Relaxed structures: SrAu5Ga

Films of SrAu5Ga with (100) faces were cut to different thicknesses. Each has the bulk's composition, and bare surfaces. The in-plane lattice was held at the bulk's, and all atoms relaxed.

SrAu5Ga (I-4m2), relaxed in PBEsol:
{"group": "I-4m2", "cell": {"a": 7.148, "c": 5.277}, "sites": [["Au", "2d", 0, 0.5, 0.75], ["Au", "8g", 0.1949, 0.1949, 0.5], ["Ga", "2c", 0, 0.5, 0.25], ["Sr", "2a", 0, 0, 0]]}

The (100) surface of SrAu5Ga (I-4m2), 3.6 Å film, relaxed in r2SCAN:
7
Lattice="7.229 0 0 0 5.3124 0 0 0 15.7859" pbc="T T F"
Au 2.215 0.141 6.506
Au 5.015 0.141 6.506
Ga 0 1 7.893
Sr 3.615 2.781 7.893
Au 0 3.624 7.893
Au 2.215 0.141 9.28
Au 5.015 0.141 9.28

The (100) surface of SrAu5Ga (I-4m2), 3.6 Å film, relaxed in PBEsol:
7
Lattice="7.1481 0 0 0 5.2772 0 0 0 15.7859" pbc="T T F"
Au 2.188 0.085 6.527
Au 4.96 0.085 6.527
Ga 0 1.113 7.893
Sr 3.574 2.717 7.893
Au 0 3.743 7.893
Au 2.188 0.085 9.259
Au 4.96 0.085 9.259

The (100) surface of SrAu5Ga (I-4m2), 7.1 Å film, relaxed in r2SCAN:
14
Lattice="7.229 0 0 0 5.3124 0 0 0 19.36" pbc="T T F"
Au 2.231 0.224 6.825
Au 4.998 0.224 6.825
Sr 3.615 2.867 7.456
Ga 0 1.36 7.666
Au 0 4.047 7.922
Au 1.471 2.279 9.661
Au 5.758 2.279 9.661
Au 2.143 4.935 9.699
Au 5.086 4.935 9.699
Au 3.615 1.391 11.438
Ga 3.615 4.017 11.694
Sr 0 0.211 11.904
Au 1.384 2.881 12.535
Au 5.845 2.881 12.535

The (100) surface of SrAu5Ga (I-4m2), 7.1 Å film, relaxed in PBEsol:
14
Lattice="7.1481 0 0 0 5.2772 0 0 0 19.36" pbc="T T F"
Au 2.206 0.177 6.83
Au 4.942 0.177 6.83
Sr 3.574 2.803 7.516
Ga 0 1.351 7.712
Au 0 4.027 7.948
Au 1.445 2.329 9.706
Au 5.704 2.329 9.706
Au 2.129 4.967 9.653
Au 5.019 4.967 9.653
Au 3.574 1.388 11.412
Ga 3.574 3.99 11.648
Sr 0 0.164 11.843
Au 1.368 2.816 12.53
Au 5.78 2.816 12.53

The (100) surface of SrAu5Ga (I-4m2), 10.7 Å film, relaxed in r2SCAN:
21
Lattice="7.229 0 0 0 5.3124 0 0 0 22.9341" pbc="T T F"
Au 2.218 0.253 6.608
Au 5.011 0.253 6.608
Ga 0 1.303 7.593
Sr 3.615 2.814 7.623
Au 0 3.941 7.961
Au 2.212 5.171 9.392
Au 5.018 5.171 9.392
Au 1.401 2.503 10.028
Au 5.828 2.503 10.028
Au 3.615 1.433 11.467
Ga 3.615 4.027 11.467
Sr 0 5.149 11.467
Au 1.401 2.503 12.906
Au 5.828 2.503 12.906
Au 2.212 5.171 13.542
Au 5.018 5.171 13.542
Au 0 3.941 14.973
Ga 0 1.303 15.341
Sr 3.615 2.814 15.311
Au 2.218 0.253 16.326
Au 5.011 0.253 16.326

The (100) surface of SrAu5Ga (I-4m2), 10.7 Å film, relaxed in PBEsol:
21
Lattice="7.1481 0 0 0 5.2772 0 0 0 22.9341" pbc="T T F"
Au 2.194 0.151 6.647
Au 4.954 0.151 6.647
Sr 3.574 2.735 7.68
Ga 0 1.318 7.813
Au 0 3.953 7.953
Au 2.181 5.189 9.397
Au 4.967 5.189 9.397
Au 1.401 2.548 10.047
Au 5.747 2.548 10.047
Au 3.574 1.352 11.467
Ga 3.574 3.95 11.467
Sr 0 5.182 11.467
Au 1.401 2.548 12.887
Au 5.747 2.548 12.887
Au 2.181 5.189 13.537
Au 4.967 5.189 13.537
Au 0 3.953 14.981
Ga 0 1.318 15.121
Sr 3.574 2.735 15.254
Au 2.194 0.151 16.287
Au 4.954 0.151 16.287
